Relaxed structures: In0.25Ga0.75As0.25Sb0.75/Al0.4375Ga0.5625Sb on InAs(001)

Each layer is strained to the substrate's lattice, and an alloy is one quasirandom cell.

A superlattice of the two layers (Al10As8Ga31In7Sb40), relaxed in r2SCAN:
96
Lattice="8.6069 0 0 0 8.6069 0 0 0 36.8887" pbc="T T T"
Ga 4.227 4.339 0.802
In 4.416 8.6 0.797
Ga 0.078 4.34 0.869
In 8.469 8.597 0.894
Sb 6.417 4.303 2.324
As 2.193 4.402 2.258
Sb 2.182 8.511 2.407
As 6.394 0.009 2.517
In 2.255 2.274 3.847
Ga 6.349 6.504 3.835
Ga 6.357 2.106 3.873
Ga 2.257 6.334 3.854
As 4.326 6.424 5.288
Sb 8.587 6.427 5.276
As 4.397 2.154 5.388
Sb 8.527 2.151 5.382
Ga 4.359 4.317 6.694
Ga 4.335 8.566 6.7
Ga 8.56 4.323 6.843
Ga 8.591 8.559 6.842
Sb 2.184 4.368 8.228
Sb 6.426 4.311 8.343
Sb 2.188 8.518 8.265
Sb 6.435 8.593 8.384
In 2.154 2.149 9.906
Ga 6.439 2.195 9.913
Ga 2.17 6.432 9.866
Ga 6.445 6.412 9.899
Sb 0 6.387 11.421
Sb 4.308 6.381 11.414
Sb 4.383 2.242 11.537
Sb 8.517 2.235 11.553
Ga 0.062 4.359 13.131
Ga 4.244 4.357 13.086
In 4.425 8.574 13.104
In 8.461 8.57 13.172
As 2.189 4.406 14.51
Sb 6.419 4.333 14.619
Sb 2.176 8.515 14.688
As 6.401 8.591 14.824
Ga 6.353 2.111 16.139
In 2.252 2.29 16.113
Ga 2.262 6.327 16.12
Ga 6.35 6.501 16.168
Sb 8.521 2.172 17.65
Sb 0.011 6.419 17.575
As 4.301 6.423 17.59
As 4.394 2.172 17.656
Ga 4.359 4.315 18.998
Ga 4.305 8.59 18.965
Al 0.017 8.578 19.109
Al 8.576 4.319 19.168
Sb 2.213 4.302 20.577
Sb 2.204 8.6 20.596
Sb 6.421 8.581 20.592
Sb 6.412 4.323 20.666
Ga 6.421 2.133 22.143
Al 2.185 2.156 22.145
Ga 2.19 6.442 22.132
Ga 6.421 6.47 22.185
Sb 4.313 2.147 23.728
Sb 8.597 2.156 23.663
Sb 0.013 6.451 23.661
Sb 4.293 6.458 23.729
Ga 8.602 4.307 25.221
Al -0.001 8.605 25.222
Ga 4.308 4.305 25.255
Ga 4.304 8.605 25.257
Sb 2.153 0.003 26.781
Sb 2.147 4.302 26.783
Sb 6.459 4.313 26.791
Sb 6.452 8.598 26.79
Al 2.156 2.146 28.341
Al 6.448 2.149 28.344
Al 2.153 6.464 28.339
Ga 6.444 6.458 28.343
Sb 0 2.139 29.887
Sb 4.3 2.145 29.913
Sb 4.308 6.467 29.909
Sb 8.594 6.473 29.882
Al 0.01 4.307 31.409
Ga 4.294 4.307 31.439
Ga 4.316 0.002 31.486
Al 8.589 0.001 31.468
Sb 6.459 4.294 32.938
Sb 2.145 4.312 32.984
Sb 2.147 8.604 33.013
Sb 6.454 0.017 33.067
Ga 6.461 6.393 34.515
Ga 2.14 6.45 34.547
Al 2.139 2.164 34.557
Ga 6.461 2.224 34.572
Sb 4.318 6.377 36.035
Sb 8.604 2.246 36.138
Sb 4.3 2.255 36.083
Sb 8.586 6.385 36.086
